Relaxed surfaces of NiCo3 (Pm-3m)

Miller indices refer to the conventional cell with roughly a = 3.5 Å. A slab's termination, or an adsorbate's site, needn't be the most stable one. Unless it was free, the lattice is the bulk crystal's, which may come from another functional.

A (221) slab (54 Co and 18 Ni atoms, net moment 113.5 μB), relaxed in r2SCAN:
72
Lattice="4.947 0 0 0 14.841 0 0 0 24.5142" pbc="T T F"
Ni 2.474 14.025 7.117
Co 0 13.972 7.176
Co 1.243 4.457 7.711
Co 3.704 4.457 7.711
Co 1.233 12.004 7.703
Co 3.714 12.004 7.703
Co 0 2.448 8.223
Ni 2.474 2.402 8.151
Ni 0 9.918 8.183
Co 2.474 9.907 8.258
Co 1.232 0.415 8.764
Co 3.715 0.415 8.764
Co 1.233 7.862 8.782
Co 3.714 7.862 8.782
Co 0 5.797 9.257
Ni 2.474 5.81 9.254
Ni 0 13.207 9.429
Co 2.474 13.203 9.37
Co 1.242 3.689 9.882
Co 3.705 3.689 9.882
Co 1.237 11.132 9.931
Co 3.71 11.132 9.931
Ni 0 1.639 10.526
Co 2.474 1.648 10.528
Co 0 9.06 10.473
Ni 2.474 9.065 10.503
Co 1.238 7.001 11.045
Co 3.709 7.001 11.045
Co 1.239 14.455 11.136
Co 3.708 14.455 11.136
Ni 0 4.941 11.614
Co 2.474 4.952 11.633
Co 0 12.386 11.725
Ni 2.474 12.384 11.703
Co 1.237 2.886 12.257
Co 3.71 2.886 12.257
Co 1.237 10.306 12.257
Co 3.71 10.306 12.257
Ni 0 8.228 12.811
Co 2.474 8.226 12.79
Co 0 0.82 12.881
Ni 2.474 0.83 12.9
Co 1.235 6.158 13.378
Co 3.712 6.158 13.378
Co 1.235 13.611 13.469
Co 3.712 13.611 13.469
Co 0 4.123 13.987
Ni 2.474 4.132 13.989
Ni 0 11.548 14.011
Co 2.474 11.553 14.041
Co 1.232 2.082 14.633
Co 3.715 2.082 14.633
Co 1.236 9.481 14.583
Co 3.711 9.481 14.583
Co 0 7.409 15.144
Ni 2.474 7.405 15.086
Ni 0 14.802 15.26
Co 2.474 14.816 15.257
Co 1.24 12.75 15.733
Co 3.707 12.75 15.733
Co 1.242 5.357 15.75
Co 3.705 5.357 15.75
Co 2.474 3.323 16.291
Co 0 10.705 16.256
Ni 2.474 10.695 16.331
Ni 0 3.369 16.363
Co 1.231 1.315 16.803
Co 3.716 1.315 16.803
Co 1.24 8.608 16.811
Co 3.707 8.608 16.811
Co 2.474 6.641 17.338
Ni 0 6.588 17.397

A (100) slab (9 Co and 3 Ni atoms, net moment 19.5 μB), relaxed in r2SCAN with the first 4 atoms held:
12
Lattice="3.4981 0 0 0 3.4981 0 0 0 22.7652" pbc="T T F"
Ni 0 0 10.508
Co 1.749 1.749 10.508
Co 1.749 0 12.257
Co 0 1.749 12.257
Co 1.749 1.749 7.048
Ni 0 0 7.069
Co 1.749 0 8.751
Co 0 1.749 8.751
Ni 0 0 14.041
Co 1.749 1.749 14.021
Co 1.749 0 15.722
Co 0 1.749 15.722
